Relaxed crystal structures

Cs2Co3S4 (Ibam), relaxed in r2SCAN+rVV10:
{"group": "Ibam", "cell": {"a": 5.633, "b": 11.143, "c": 13.703}, "sites": [["Cs", "8j", 0.2352, 0.3792, 0], ["Co", "4a", 0, 0, 0.25], ["Co", "8g", 0, 0.2655, 0.25], ["S", "16k", 0.2244, 0.1325, 0.1603]]}

CsCoO2 (Cmce), relaxed in r2SCAN+rVV10:
{"group": "Cmce", "cell": {"a": 5.935, "b": 12.185, "c": 8.142}, "sites": [["Cs", "8f", 0, 0.6643, 0.9307], ["Co", "8f", 0, 0.0446, 0.1372], ["O", "8f", 0, 0.1039, 0.925], ["O", "8e", 0.25, 0.0856, 0.25]]}

CsCoO2 (I-42d), relaxed in r2SCAN+rVV10:
{"group": "I-42d", "cell": {"a": 6.033, "c": 7.585}, "sites": [["Cs", "4b", 0, 0, 0.5], ["Co", "4a", 0, 0, 0], ["O", "8d", 0.0744, 0.25, 0.125]]}

Cs2CoO3 (Cmcm), relaxed in r2SCAN+rVV10:
{"group": "Cmcm", "cell": {"a": 12.913, "b": 6.767, "c": 5.97}, "sites": [["Cs", "8g", 0.1527, 0.2803, 0.25], ["Co", "4c", 0, 0.8431, 0.25], ["O", "4a", 0, 0, 0], ["O", "8g", 0.1153, 0.7085, 0.25]]}

Cs2Co2O5 (R-3m), relaxed in r2SCAN+rVV10:
{"group": "R-3m", "cell": {"a": 5.895, "c": 16.423}, "sites": [["Cs", "3a", 0, 0, 0], ["Cs", "3b", 0, 0, 0.5], ["Co", "6c", 0, 0, 0.2939], ["O", "6c", 0, 0, 0.1911], ["O", "9e", 0.5, 0, 0]]}

Cs2CoFeSe4 (C2), relaxed in r2SCAN+rVV10:
{"group": "C2", "cell": {"a": 13.448, "b": 5.678, "c": 7.32, "beta": 118.4}, "sites": [["Cs", "4c", 0.1713, 0, 0.6436], ["Co", "2a", 0, 0.7493, 0], ["Fe", "2a", 0, 0.2536, 0], ["Se", "4c", 0.0144, 0.5057, 0.2664], ["Se", "4c", 0.1567, 0.999, 0.1216]]}

CsCoF4 (P4/mmm), relaxed in r2SCAN+rVV10:
{"group": "P4/mmm", "cell": {"a": 3.927, "c": 6.239}, "sites": [["Cs", "1d", 0.5, 0.5, 0.5], ["Co", "1a", 0, 0, 0], ["F", "2f", 0, 0.5, 0], ["F", "2g", 0, 0, 0.2911]]}
